Relaxed structures from a DFT study of a vacancy of O in ZrO2 (P21/c)

They can include metastable forms and reference structures, such as a clean host or a free molecule. Learned potentials proposed many of the starting structures, and made any amorphous part.

A periodic cell (O95Zr48, charge +2), relaxed in HSE06:
143
Lattice="-4.2653 -10.3944 -5.2491 4.2653 -10.3944 5.2491 -11.1837 5.1972 5.2491" pbc="T T T"
Zr -3.357 -10.182 -3.731
O -4.934 -9.084 -2.746
O -4.479 -11.745 -2.51
O -4.481 -6.549 -2.514
O -2.582 -9.472 -1.851
O -2.625 -14.698 -1.833
O -7.779 -9.536 -1.809
O -2.616 -4.298 -1.82
Zr -6.066 -5.427 -1.559
Zr -6.052 -10.621 -1.547
Zr -3.792 -13.198 -1.098
Zr -8.972 -8.011 -1.1
Zr -3.802 -8.034 -1.115
O -7.238 -12.219 -0.891
O -2.086 -17.312 -0.79
O -2.108 -12.078 -0.777
O -12.42 -6.852 -0.76
O -7.259 -6.916 -0.801
O -2.145 -6.842 -0.72
O -0.217 -19.524 -0.12
O -5.363 -14.37 -0.132
O -0.233 -14.32 -0.115
O -10.537 -9.132 -0.11
O -5.369 -9.143 -0.131
O -0.248 -9.105 -0.116
O -10.497 -3.925 -0.118
O -5.396 -3.95 -0.12
O -0.225 -3.919 -0.118
O -4.965 -11.679 0.118
O -10.061 -6.461 0.122
O -4.942 -6.486 0.074
O -3.055 -13.876 0.793
O -8.208 -8.692 0.796
O -3.056 -8.671 0.798
O -13.319 -3.53 0.757
O -8.148 -3.504 0.791
O -3.071 -3.515 0.863
Zr -1.32 -17.98 1.096
Zr -6.49 -12.811 1.075
Zr -1.343 -12.775 1.105
Zr -11.633 -7.559 1.103
Zr -6.513 -7.606 1.09
Zr -1.351 -7.579 1.097
Zr -11.641 -2.376 1.1
Zr -6.485 -2.354 1.089
Zr -1.354 -2.388 1.103
Zr -4.282 -5.082 1.383
Zr -4.235 -15.368 1.54
Zr 0.901 -15.374 1.532
Zr -4.256 -10.18 1.526
Zr 0.892 -10.19 1.525
Zr -9.379 -4.971 1.526
Zr 0.918 -4.954 1.506
Zr -4.255 0.224 1.533
Zr -9.41 -10.158 1.554
O -2.541 -16.49 1.825
O -7.725 -11.36 1.801
O -2.554 -11.292 1.847
O -7.643 -6.064 1.832
O -7.716 -0.892 1.829
O -2.543 -0.885 1.821
O -12.845 -6.107 1.861
O -2.565 -5.999 1.972
O -0.673 -14.263 2.507
O -5.818 -14.248 2.489
O -5.823 -9.067 2.495
O -0.666 -9.068 2.504
O -10.973 -9.049 2.52
O -10.943 -3.861 2.51
O -0.703 -3.894 2.522
O -5.828 1.359 2.509
O -5.459 -3.892 2.633
O -5.366 -16.908 2.742
O -10.527 -11.723 2.744
O -5.363 -11.725 2.742
O -10.492 -6.519 2.746
O -5.327 -6.532 2.716
O -10.512 -1.322 2.75
O -5.423 -1.297 2.743
O -0.217 -11.736 2.751
O -0.177 -6.571 2.756
O -8.59 -14.613 3.33
O -3.49 -14.686 3.407
O -8.626 -9.492 3.393
O -3.471 -9.46 3.397
O 1.668 -9.533 3.417
O -8.581 -4.259 3.401
O -8.648 0.942 3.381
Zr -6.934 -15.801 3.722
Zr -12.087 -10.61 3.737
Zr -6.928 -10.623 3.715
Zr -1.781 -10.602 3.72
Zr -12.072 -5.411 3.723
Zr -6.919 -5.426 3.735
Zr -12.084 -0.211 3.729
Zr -6.99 -0.169 3.709
Zr -1.571 -5.511 3.771
Zr -9.838 -13.205 4.148
Zr -4.678 -8.004 4.141
Zr -9.839 -2.807 4.146
Zr -4.688 -13.202 4.154
Zr 0.454 -13.208 4.157
Zr 0.504 -8.074 4.168
Zr -9.843 -8.014 4.153
Zr -9.85 2.406 4.151
Zr -4.822 -2.645 4.252
O -8.129 -6.888 4.45
O -8.144 -12.068 4.479
O -2.982 -12.077 4.491
O 2.162 -12.12 4.47
O -3.007 -6.758 4.493
O -8.142 -1.677 4.479
O -6.249 -9.125 5.11
O -1.108 -9.133 5.132
O -6.306 -3.905 5.158
O -10.948 -11.654 5.371
O -5.806 -11.658 5.366
O -0.651 -11.666 5.379
O -10.953 -6.456 5.368
O -5.803 -6.453 5.355
O -0.605 -6.5 5.373
O -10.969 -1.256 5.379
O -5.814 -1.263 5.378
O -10.959 3.933 5.367
O -3.852 -3.664 5.815
O -9.073 -8.705 6.025
O -3.915 -8.69 6.005
O -9.105 -3.492 6.047
O -9.069 1.701 6.025
O 1.232 -8.707 6.051
Zr -7.381 -7.577 6.343
Zr -2.237 -7.563 6.359
Zr -7.426 -2.391 6.381
Zr -5.15 -10.161 6.753
Zr -5.137 -4.984 6.768
O -8.595 -11.318 7.118
O -8.578 -6.104 7.085
O -3.455 -6.131 7.128
O -8.59 -0.885 7.094
O -6.718 -9.054 7.746
O -6.704 -3.869 7.764
O -6.24 -6.523 7.987
Zr -7.807 -5.43 8.976

A periodic cell (O95Zr48, charge +1, net moment 1 μB), relaxed in HSE06:
143
Lattice="-4.2653 -10.3944 -5.2491 4.2653 -10.3944 5.2491 -11.1837 5.1972 5.2491" pbc="T T T"
Zr -3.362 -10.177 -3.727
O -4.936 -9.069 -2.746
O -4.479 -11.733 -2.506
O -4.482 -6.538 -2.507
O -2.613 -14.693 -1.837
O -7.769 -9.516 -1.82
O -2.596 -9.485 -1.843
O -2.615 -4.3 -1.82
Zr -6.051 -10.614 -1.537
Zr -6.058 -5.419 -1.54
Zr -3.803 -13.205 -1.101
Zr -8.964 -8.012 -1.098
Zr -3.805 -8.022 -1.106
O -7.237 -12.172 -0.858
O -2.096 -17.298 -0.79
O -2.106 -12.086 -0.783
O -12.411 -6.875 -0.772
O -7.253 -6.906 -0.794
O -2.119 -6.874 -0.759
O -0.225 -19.523 -0.122
O -5.379 -14.341 -0.134
O -0.233 -14.323 -0.119
O -10.53 -9.14 -0.114
O -5.375 -9.135 -0.126
O -0.235 -9.118 -0.119
O -10.511 -3.929 -0.119
O -5.391 -3.938 -0.122
O -0.23 -3.925 -0.118
O -4.944 -11.665 0.119
O -10.066 -6.463 0.123
O -4.927 -6.472 0.106
O -3.057 -13.881 0.789
O -8.202 -8.691 0.793
O -3.052 -8.681 0.793
O -13.334 -3.512 0.772
O -8.17 -3.5 0.791
O -3.072 -3.492 0.849
Zr -1.333 -17.972 1.097
Zr -6.487 -12.794 1.081
Zr -1.345 -12.773 1.102
Zr -11.639 -7.568 1.103
Zr -6.5 -7.587 1.095
Zr -1.347 -7.574 1.099
Zr -11.642 -2.376 1.1
Zr -6.482 -2.368 1.097
Zr -1.35 -2.38 1.107
Zr -4.246 -15.37 1.529
Zr 0.898 -15.373 1.53
Zr -9.401 -10.169 1.536
Zr -4.253 -10.175 1.526
Zr 0.895 -10.18 1.526
Zr -9.39 -4.972 1.526
Zr -4.263 -5.027 1.462
Zr 0.906 -4.966 1.517
Zr -4.253 0.228 1.528
O -2.543 -16.486 1.83
O -7.707 -11.328 1.813
O -2.549 -11.29 1.841
O -12.845 -6.1 1.849
O -7.668 -6.077 1.835
O -7.703 -0.896 1.833
O -2.538 -0.876 1.821
O -2.548 -6.05 1.894
O -5.82 -14.252 2.493
O -0.673 -14.258 2.505
O -10.971 -9.056 2.51
O -5.823 -9.06 2.5
O -0.669 -9.061 2.503
O -10.957 -3.861 2.506
O -0.686 -3.873 2.511
O -5.825 1.352 2.506
O -5.645 -3.853 2.562
O -5.365 -16.914 2.745
O -10.519 -11.726 2.739
O -5.362 -11.725 2.744
O -10.503 -6.525 2.748
O -5.348 -6.524 2.74
O -10.512 -1.328 2.748
O -5.388 -1.305 2.743
O -0.217 -11.731 2.751
O -0.208 -6.543 2.75
O -8.615 -14.652 3.37
O -3.492 -14.69 3.409
O -8.633 -9.496 3.4
O -3.481 -9.474 3.405
O 1.661 -9.511 3.418
O -8.61 -4.277 3.406
O -8.642 0.92 3.397
Zr -6.934 -15.806 3.724
Zr -12.085 -10.611 3.727
Zr -6.931 -10.62 3.717
Zr -1.785 -10.606 3.722
Zr -1.696 -5.458 3.74
Zr -12.079 -5.414 3.725
Zr -6.932 -5.426 3.733
Zr -12.084 -0.214 3.727
Zr -6.959 -0.195 3.714
Zr -9.841 -13.209 4.148
Zr -4.691 -8.011 4.148
Zr -9.841 -2.812 4.148
Zr -4.688 -13.206 4.152
Zr 0.452 -13.208 4.156
Zr -9.845 -8.017 4.151
Zr 0.475 -8.036 4.157
Zr -4.762 -2.736 4.189
Zr -9.847 2.392 4.153
O -8.14 -12.082 4.468
O -2.983 -12.085 4.475
O 2.162 -12.112 4.467
O -8.136 -6.895 4.457
O -3.018 -6.811 4.479
O -8.135 -1.688 4.47
O -6.26 -9.13 5.12
O -1.115 -9.126 5.128
O -6.281 -3.926 5.137
O -10.952 -11.655 5.369
O -5.806 -11.659 5.369
O -0.654 -11.658 5.376
O -10.956 -6.459 5.371
O -5.812 -6.462 5.369
O -0.643 -6.473 5.369
O -10.96 -1.26 5.374
O -5.788 -1.284 5.362
O -10.958 3.934 5.371
O -3.885 -3.591 5.915
O -9.081 -8.7 6.032
O -3.923 -8.694 6.019
O 1.218 -8.689 6.045
O -9.09 -3.495 6.041
O -9.076 1.7 6.032
Zr -7.382 -7.579 6.35
Zr -2.233 -7.566 6.353
Zr -7.398 -2.385 6.361
Zr -5.141 -10.169 6.765
Zr -5.136 -4.985 6.771
O -8.587 -11.302 7.101
O -8.581 -6.099 7.088
O -3.446 -6.117 7.112
O -8.584 -0.894 7.088
O -6.711 -9.058 7.751
O -6.704 -3.866 7.755
O -6.247 -6.527 7.995
Zr -7.817 -5.423 8.977

A periodic cell (O95Zr48), relaxed in HSE06:
143
Lattice="-4.2653 -10.3944 -5.2491 4.2653 -10.3944 5.2491 -11.1837 5.1972 5.2491" pbc="T T T"
Zr -3.37 -10.176 -3.723
O -4.937 -9.06 -2.743
O -4.477 -11.731 -2.503
O -4.481 -6.531 -2.502
O -2.603 -14.69 -1.838
O -7.753 -9.512 -1.836
O -2.608 -9.499 -1.83
O -2.608 -4.301 -1.838
Zr -6.044 -10.62 -1.525
Zr -6.048 -5.417 -1.522
Zr -3.808 -13.215 -1.099
Zr -8.946 -8.03 -1.108
Zr -3.809 -8.015 -1.096
O -2.106 -17.289 -0.782
O -7.249 -12.101 -0.789
O -2.101 -12.096 -0.79
O -12.378 -6.906 -0.782
O -7.27 -6.882 -0.774
O -2.103 -6.898 -0.788
O -0.233 -19.524 -0.12
O -5.378 -14.329 -0.119
O -0.229 -14.326 -0.119
O -10.523 -9.099 -0.121
O -5.383 -9.13 -0.121
O -0.232 -9.13 -0.12
O -10.494 -4.001 -0.107
O -5.377 -3.933 -0.121
O -0.239 -3.93 -0.124
O -4.92 -11.661 0.123
O -4.924 -6.463 0.121
O -3.046 -13.896 0.789
O -8.199 -8.689 0.793
O -3.052 -8.689 0.791
O -13.35 -3.496 0.793
O -8.193 -3.486 0.794
O -3.05 -3.496 0.789
Zr -1.344 -17.97 1.101
Zr -6.492 -12.774 1.102
Zr -1.341 -12.772 1.094
Zr -11.635 -7.565 1.108
Zr -6.494 -7.572 1.104
Zr -1.344 -7.576 1.103
Zr -11.651 -2.377 1.106
Zr -6.491 -2.38 1.1
Zr -1.34 -2.382 1.096
Zr -4.252 -15.366 1.536
Zr 0.896 -15.37 1.526
Zr -9.398 -10.169 1.53
Zr -4.252 -10.175 1.527
Zr 0.899 -10.174 1.522
Zr -9.413 -4.971 1.533
Zr -4.25 -4.977 1.527
Zr 0.901 -4.974 1.526
Zr -4.248 0.212 1.52
O -2.553 -16.497 1.848
O -7.691 -11.29 1.836
O -2.543 -11.291 1.832
O -12.85 -6.091 1.84
O -7.702 -6.091 1.831
O -2.545 -6.092 1.838
O -7.69 -0.894 1.838
O -2.54 -0.899 1.833
O -0.672 -14.258 2.503
O -5.817 -14.249 2.506
O -10.963 -9.068 2.514
O -5.822 -9.06 2.506
O -0.672 -9.061 2.502
O -10.977 -3.856 2.508
O -5.822 -3.863 2.505
O -0.671 -3.864 2.505
O -5.815 1.331 2.497
O -10.512 -11.731 2.746
O -5.36 -11.726 2.75
O -0.212 -11.73 2.737
O -10.5 -6.535 2.701
O -5.367 -6.531 2.745
O -5.362 -1.335 2.747
O -5.373 -16.92 2.811
O -0.22 -6.533 2.759
O -10.514 -1.331 2.751
O -8.665 -14.703 3.42
O -3.481 -14.686 3.412
O -8.636 -9.504 3.42
O -3.49 -9.498 3.412
O 1.655 -9.499 3.414
O -8.653 -4.309 3.431
O -3.493 -4.302 3.417
O -8.633 0.902 3.405
Zr -6.947 -15.812 3.737
Zr -12.083 -10.613 3.723
Zr -6.931 -10.621 3.725
Zr -1.783 -10.613 3.719
Zr -12.085 -5.415 3.715
Zr -6.94 -5.416 3.722
Zr -1.787 -5.419 3.731
Zr -12.084 -0.217 3.728
Zr -6.931 -0.213 3.724
Zr -9.848 -13.215 4.149
Zr 0.457 -13.212 4.149
Zr -9.839 -8.019 4.147
Zr -4.694 -8.018 4.149
Zr -4.684 -13.216 4.156
Zr 0.456 -8.018 4.154
Zr -9.844 -2.814 4.156
Zr -4.692 -2.818 4.152
Zr -9.833 2.375 4.155
O -8.126 -12.114 4.457
O -2.984 -12.094 4.458
O 2.163 -12.097 4.458
O -8.133 -6.907 4.455
O -2.985 -6.906 4.459
O -8.136 -1.697 4.46
O -6.261 -9.14 5.13
O -1.112 -9.133 5.125
O -6.265 -3.93 5.127
O -10.957 -11.658 5.372
O -5.808 -11.677 5.376
O -0.653 -11.661 5.366
O -10.95 -6.461 5.352
O -5.809 -6.464 5.369
O -0.664 -6.464 5.397
O -10.958 -1.263 5.376
O -5.808 -1.25 5.37
O -10.953 3.933 5.37
O -9.083 -8.694 6.036
O -3.932 -8.7 6.033
O 1.217 -8.696 6.041
O -9.087 -3.487 6.044
O -3.936 -3.492 6.043
O -9.091 1.686 6.021
Zr -7.375 -7.578 6.349
Zr -7.376 -2.376 6.349
Zr -2.238 -7.578 6.357
Zr -5.135 -10.18 6.776
Zr -5.138 -4.979 6.775
O -8.577 -11.292 7.083
O -8.577 -6.094 7.08
O -3.435 -6.101 7.075
O -8.579 -0.899 7.09
O -6.716 -3.863 7.75
O -6.702 -9.061 7.754
O -6.248 -6.533 7.995
Zr -7.818 -5.418 8.971

A periodic cell (O95Zr48, charge +2), relaxed in DD-r2SCAN (20.6% exact exchange):
143
Lattice="-4.2734 -10.3983 -5.2344 4.2734 -10.3983 5.2344 -11.1317 5.1992 5.2344" pbc="T T T"
Zr -3.366 -10.194 -3.72
O -4.941 -9.087 -2.732
O -4.47 -11.752 -2.508
O -4.472 -6.555 -2.513
O -2.646 -14.734 -1.804
O -7.786 -9.57 -1.781
O -2.601 -9.502 -1.824
O -2.635 -4.325 -1.795
Zr -6.055 -5.426 -1.554
Zr -6.043 -10.622 -1.542
Zr -3.787 -13.2 -1.096
Zr -8.953 -8.012 -1.098
Zr -3.799 -8.034 -1.113
O -7.202 -12.254 -0.916
O -2.065 -17.347 -0.811
O -2.087 -12.11 -0.797
O -12.374 -6.878 -0.774
O -7.225 -6.947 -0.822
O -2.128 -6.867 -0.736
O -0.227 -19.536 -0.113
O -5.352 -14.379 -0.125
O -0.242 -14.33 -0.109
O -5.365 -9.15 -0.125
O -10.517 -9.14 -0.104
O -0.256 -9.113 -0.109
O -5.39 -3.954 -0.114
O -10.477 -3.93 -0.111
O -0.234 -3.925 -0.112
O -4.945 -11.683 0.111
O -10.026 -6.463 0.115
O -4.923 -6.487 0.067
O -3.063 -13.856 0.814
O -8.201 -8.672 0.815
O -3.064 -8.652 0.815
O -13.297 -3.51 0.776
O -8.142 -3.482 0.81
O -3.076 -3.498 0.879
Zr -1.314 -17.995 1.093
Zr -6.464 -12.824 1.071
Zr -1.335 -12.786 1.102
Zr -11.596 -7.569 1.101
Zr -6.49 -7.615 1.087
Zr -1.344 -7.588 1.095
Zr -11.604 -2.384 1.097
Zr -6.46 -2.364 1.088
Zr -1.347 -2.396 1.101
Zr -4.267 -5.088 1.377
Zr -4.219 -15.38 1.534
Zr 0.901 -15.387 1.527
Zr -9.381 -10.169 1.548
Zr -4.24 -10.19 1.52
Zr 0.893 -10.2 1.52
Zr -9.35 -4.98 1.521
Zr 0.919 -4.963 1.501
Zr -4.24 0.217 1.528
O -2.508 -16.471 1.796
O -7.684 -11.349 1.775
O -2.523 -11.272 1.819
O -12.786 -6.087 1.837
O -7.595 -6.041 1.803
O -7.67 -0.873 1.805
O -2.513 -0.861 1.793
O -2.542 -5.99 1.953
O -5.8 -14.253 2.487
O -0.671 -14.267 2.506
O -10.941 -9.053 2.519
O -5.807 -9.07 2.493
O -0.663 -9.068 2.503
O -10.912 -3.862 2.509
O -0.697 -3.892 2.518
O -5.81 1.359 2.508
O -5.453 -3.898 2.626
O -5.334 -16.919 2.728
O -10.48 -11.732 2.731
O -5.331 -11.733 2.727
O -0.201 -11.743 2.737
O -0.163 -6.573 2.741
O -10.445 -6.525 2.732
O -5.294 -6.538 2.704
O -10.466 -1.327 2.736
O -5.389 -1.304 2.728
O -8.569 -14.639 3.338
O -3.486 -14.719 3.419
O 1.653 -9.565 3.431
O -8.606 -9.52 3.401
O -3.465 -9.485 3.406
O -8.564 -4.287 3.412
O -8.629 0.915 3.394
Zr -6.9 -15.805 3.713
Zr -12.039 -10.61 3.727
Zr -6.894 -10.624 3.704
Zr -1.763 -10.603 3.71
Zr -12.022 -5.41 3.713
Zr -6.884 -5.423 3.723
Zr -12.036 -0.207 3.718
Zr -6.954 -0.169 3.7
Zr -1.554 -5.507 3.758
Zr -9.798 -13.206 4.137
Zr -4.662 -13.203 4.141
Zr 0.466 -13.209 4.144
Zr -9.801 -8.014 4.141
Zr -4.653 -8.005 4.13
Zr -9.799 -2.804 4.135
Zr -9.809 2.409 4.14
Zr 0.515 -8.072 4.155
Zr -4.787 -2.649 4.232
O 2.188 -12.151 4.437
O -8.09 -12.096 4.448
O -8.072 -6.917 4.415
O -8.086 -1.704 4.446
O -2.94 -12.107 4.457
O -2.977 -6.772 4.468
O -6.222 -9.132 5.101
O -1.097 -9.138 5.122
O -6.273 -3.909 5.147
O -5.763 -11.662 5.345
O -10.895 -6.458 5.346
O -5.762 -6.455 5.335
O -10.903 3.934 5.348
O -10.892 -11.658 5.35
O -0.622 -11.669 5.358
O -0.579 -6.501 5.35
O -10.912 -1.256 5.359
O -5.769 -1.263 5.356
O -3.826 -3.658 5.81
O -9.042 -8.688 6.028
O -3.897 -8.676 6.006
O -9.04 1.725 6.032
O 1.229 -8.684 6.056
O -9.076 -3.47 6.053
Zr -7.336 -7.587 6.325
Zr -2.205 -7.572 6.342
Zr -7.38 -2.398 6.364
Zr -5.111 -10.173 6.735
Zr -5.1 -4.994 6.75
O -8.512 -6.083 7.045
O -8.528 -11.302 7.079
O -3.407 -6.119 7.095
O -8.519 -0.861 7.052
O -6.677 -9.057 7.73
O -6.665 -3.871 7.747
O -6.188 -6.53 7.961
Zr -7.753 -5.429 8.952

A periodic cell (O95Zr48, charge +1, net moment 1 μB), relaxed in DD-r2SCAN (20.6% exact exchange):
143
Lattice="-4.2734 -10.3983 -5.2344 4.2734 -10.3983 5.2344 -11.1317 5.1992 5.2344" pbc="T T T"
Zr -3.369 -10.187 -3.716
O -4.941 -9.071 -2.732
O -4.469 -11.741 -2.505
O -4.472 -6.544 -2.507
O -2.631 -14.727 -1.809
O -7.773 -9.548 -1.793
O -2.614 -9.514 -1.816
O -2.632 -4.327 -1.796
Zr -6.039 -10.614 -1.533
Zr -6.046 -5.417 -1.536
Zr -3.797 -13.207 -1.098
Zr -8.944 -8.012 -1.096
Zr -3.801 -8.021 -1.103
O -7.201 -12.202 -0.878
O -2.076 -17.332 -0.81
O -2.085 -12.118 -0.802
O -12.362 -6.903 -0.789
O -7.218 -6.936 -0.815
O -2.1 -6.901 -0.777
O -0.233 -19.534 -0.115
O -5.37 -14.35 -0.126
O -0.241 -14.333 -0.112
O -10.509 -9.147 -0.108
O -5.368 -9.142 -0.119
O -0.242 -9.125 -0.113
O -10.49 -3.934 -0.113
O -5.383 -3.942 -0.116
O -0.237 -3.931 -0.111
O -4.922 -11.668 0.113
O -10.03 -6.465 0.116
O -4.906 -6.473 0.099
O -3.063 -13.862 0.809
O -8.193 -8.671 0.812
O -3.058 -8.662 0.811
O -13.311 -3.49 0.792
O -8.162 -3.478 0.81
O -3.075 -3.473 0.863
Zr -1.325 -17.986 1.094
Zr -6.46 -12.804 1.08
Zr -1.335 -12.784 1.098
Zr -11.6 -7.577 1.1
Zr -6.476 -7.597 1.092
Zr -1.338 -7.584 1.096
Zr -11.603 -2.384 1.097
Zr -6.458 -2.377 1.095
Zr -1.34 -2.387 1.104
Zr -4.229 -15.382 1.524
Zr 0.899 -15.385 1.526
Zr -9.371 -10.18 1.531
Zr -4.236 -10.185 1.521
Zr 0.897 -10.19 1.522
Zr -9.359 -4.981 1.521
Zr -4.246 -5.033 1.457
Zr 0.908 -4.975 1.513
Zr -4.236 0.221 1.523
O -2.51 -16.467 1.802
O -7.662 -11.312 1.788
O -2.517 -11.27 1.814
O -12.783 -6.079 1.823
O -7.621 -6.055 1.807
O -7.656 -0.875 1.808
O -2.506 -0.853 1.795
O -2.522 -6.036 1.87
O -5.802 -14.257 2.493
O -0.669 -14.262 2.505
O -10.938 -9.059 2.509
O -5.805 -9.063 2.499
O -0.665 -9.062 2.502
O -10.924 -3.862 2.505
O -0.68 -3.872 2.509
O -5.806 1.352 2.505
O -5.632 -3.859 2.558
O -5.331 -16.925 2.731
O -10.471 -11.735 2.726
O -5.329 -11.733 2.73
O -0.199 -11.739 2.736
O -10.455 -6.531 2.733
O -5.315 -6.531 2.727
O -0.192 -6.546 2.736
O -10.465 -1.333 2.734
O -5.353 -1.313 2.729
O -8.595 -14.682 3.383
O -3.487 -14.722 3.421
O -8.613 -9.525 3.41
O -3.474 -9.501 3.415
O 1.649 -9.541 3.431
O -8.591 -4.305 3.417
O -8.622 0.893 3.41
Zr -6.898 -15.809 3.714
Zr -12.036 -10.611 3.717
Zr -6.896 -10.62 3.707
Zr -1.764 -10.607 3.712
Zr -1.68 -5.452 3.727
Zr -12.028 -5.412 3.714
Zr -6.896 -5.424 3.721
Zr -12.034 -0.21 3.716
Zr -6.922 -0.194 3.705
Zr -9.799 -13.21 4.137
Zr -4.66 -13.207 4.14
Zr 0.465 -13.209 4.143
Zr -9.803 -8.016 4.139
Zr -4.665 -8.012 4.137
Zr 0.487 -8.034 4.145
Zr -9.799 -2.809 4.137
Zr -9.804 2.396 4.141
Zr -4.726 -2.739 4.172
O -8.084 -12.111 4.436
O -2.94 -12.115 4.442
O 2.189 -12.141 4.434
O -8.078 -6.923 4.423
O -8.077 -1.715 4.437
O -2.981 -6.834 4.451
O -6.231 -9.137 5.112
O -1.101 -9.132 5.119
O -6.247 -3.931 5.127
O -10.894 -11.659 5.348
O -5.761 -11.663 5.348
O -10.896 -6.461 5.349
O -5.768 -6.464 5.349
O -0.615 -6.474 5.347
O -5.743 -1.284 5.341
O -0.625 -11.661 5.354
O -10.901 -1.259 5.353
O -10.9 3.936 5.35
O -3.865 -3.571 5.92
O -9.049 -8.681 6.036
O -3.906 -8.677 6.022
O 1.218 -8.667 6.05
O -9.058 -3.474 6.046
O -9.046 1.724 6.037
Zr -7.335 -7.588 6.332
Zr -2.2 -7.576 6.336
Zr -7.35 -2.392 6.343
Zr -5.102 -10.18 6.747
Zr -5.099 -4.994 6.754
O -8.512 -6.078 7.047
O -8.514 -0.871 7.047
O -8.518 -11.284 7.061
O -3.393 -6.1 7.075
O -6.669 -9.06 7.735
O -6.663 -3.867 7.739
O -6.192 -6.534 7.967
Zr -7.76 -5.421 8.952

A periodic cell (O95Zr48), relaxed in DD-r2SCAN (20.6% exact exchange):
143
Lattice="-4.2734 -10.3983 -5.2344 4.2734 -10.3983 5.2344 -11.1317 5.1992 5.2344" pbc="T T T"
Zr -3.376 -10.184 -3.712
O -4.941 -9.061 -2.729
O -4.466 -11.737 -2.502
O -4.469 -6.535 -2.502
O -2.62 -14.72 -1.811
O -7.758 -9.541 -1.806
O -2.625 -9.528 -1.803
O -2.625 -4.328 -1.811
Zr -6.031 -10.618 -1.52
Zr -6.034 -5.413 -1.518
Zr -3.803 -13.214 -1.095
Zr -8.927 -8.027 -1.104
Zr -3.803 -8.012 -1.093
O -2.085 -17.32 -0.801
O -7.212 -12.131 -0.808
O -2.08 -12.125 -0.808
O -12.328 -6.932 -0.802
O -7.231 -6.911 -0.794
O -2.081 -6.926 -0.808
O -0.24 -19.533 -0.113
O -5.37 -14.336 -0.111
O -0.235 -14.333 -0.113
O -10.5 -9.108 -0.115
O -5.375 -9.135 -0.113
O -0.239 -9.135 -0.114
O -10.474 -3.998 -0.1
O -5.369 -3.936 -0.114
O -0.246 -3.934 -0.117
O -4.898 -11.662 0.116
O -4.901 -6.462 0.115
O -3.052 -13.875 0.808
O -8.193 -8.663 0.815
O -3.058 -8.666 0.811
O -13.326 -3.471 0.812
O -8.185 -3.461 0.814
O -3.056 -3.471 0.808
Zr -1.334 -17.981 1.098
Zr -6.467 -12.784 1.1
Zr -1.331 -12.782 1.091
Zr -11.595 -7.572 1.103
Zr -6.469 -7.579 1.101
Zr -1.334 -7.583 1.1
Zr -11.611 -2.384 1.102
Zr -6.466 -2.385 1.097
Zr -1.331 -2.387 1.094
Zr -4.235 -15.377 1.533
Zr 0.899 -15.381 1.521
Zr -9.367 -10.179 1.525
Zr -4.235 -10.183 1.523
Zr 0.902 -10.182 1.518
Zr -9.381 -4.978 1.527
Zr -4.233 -4.983 1.523
Zr 0.903 -4.98 1.522
Zr -4.231 0.208 1.516
O -2.52 -16.477 1.821
O -7.643 -11.267 1.809
O -2.51 -11.269 1.805
O -12.789 -6.069 1.814
O -7.652 -6.066 1.803
O -2.512 -6.069 1.812
O -7.642 -0.868 1.811
O -2.507 -0.873 1.807
O -5.798 -14.251 2.507
O -0.668 -14.26 2.502
O -10.929 -9.068 2.512
O -5.803 -9.06 2.506
O -0.667 -9.062 2.501
O -10.943 -3.856 2.506
O -5.802 -3.862 2.504
O -0.667 -3.862 2.505
O -5.796 1.335 2.497
O -10.464 -11.737 2.732
O -5.326 -11.732 2.736
O -0.193 -11.736 2.723
O -10.452 -6.539 2.688
O -5.333 -6.535 2.731
O -0.2 -6.537 2.744
O -10.466 -1.334 2.736
O -5.328 -1.337 2.732
O -5.339 -16.927 2.798
O -8.646 -14.734 3.433
O -3.476 -14.716 3.425
O -8.617 -9.534 3.433
O -3.485 -9.526 3.424
O 1.646 -9.527 3.426
O -8.633 -4.336 3.443
O -3.487 -4.328 3.429
O -8.613 0.877 3.418
Zr -6.911 -15.811 3.728
Zr -12.032 -10.611 3.713
Zr -6.895 -10.618 3.714
Zr -1.761 -10.61 3.71
Zr -12.035 -5.411 3.705
Zr -6.904 -5.412 3.712
Zr -1.765 -5.415 3.721
Zr -12.034 -0.211 3.716
Zr -6.895 -0.208 3.713
Zr -9.805 -13.214 4.137
Zr -4.655 -13.214 4.144
Zr 0.471 -13.211 4.137
Zr -9.796 -8.016 4.135
Zr -4.666 -8.014 4.138
Zr 0.469 -8.014 4.143
Zr -9.801 -2.81 4.144
Zr -4.664 -2.813 4.141
Zr -9.79 2.382 4.144
O -8.067 -12.144 4.422
O -2.939 -12.123 4.424
O 2.193 -12.126 4.424
O -8.074 -6.935 4.42
O -2.94 -6.933 4.425
O -8.077 -1.723 4.425
O -6.23 -9.144 5.122
O -1.097 -9.138 5.118
O -6.234 -3.934 5.119
O -0.622 -11.662 5.345
O -10.89 -6.46 5.331
O -5.764 -6.463 5.348
O -5.762 -1.249 5.349
O -10.894 3.938 5.348
O -10.896 -11.659 5.351
O -5.762 -11.676 5.354
O -0.633 -6.464 5.376
O -10.898 -1.261 5.354
O -9.052 -8.671 6.041
O -3.916 -8.676 6.038
O 1.219 -8.673 6.047
O -9.056 -3.463 6.048
O -3.92 -3.467 6.049
O -9.059 1.714 6.025
Zr -7.328 -7.586 6.331
Zr -2.204 -7.585 6.34
Zr -7.329 -2.382 6.331
Zr -5.095 -10.188 6.757
Zr -5.098 -4.986 6.757
O -8.506 -11.271 7.041
O -8.507 -6.07 7.039
O -3.378 -6.076 7.035
O -8.509 -0.873 7.048
O -6.661 -9.062 7.739
O -6.673 -3.861 7.735
O -6.192 -6.537 7.966
Zr -7.759 -5.414 8.946
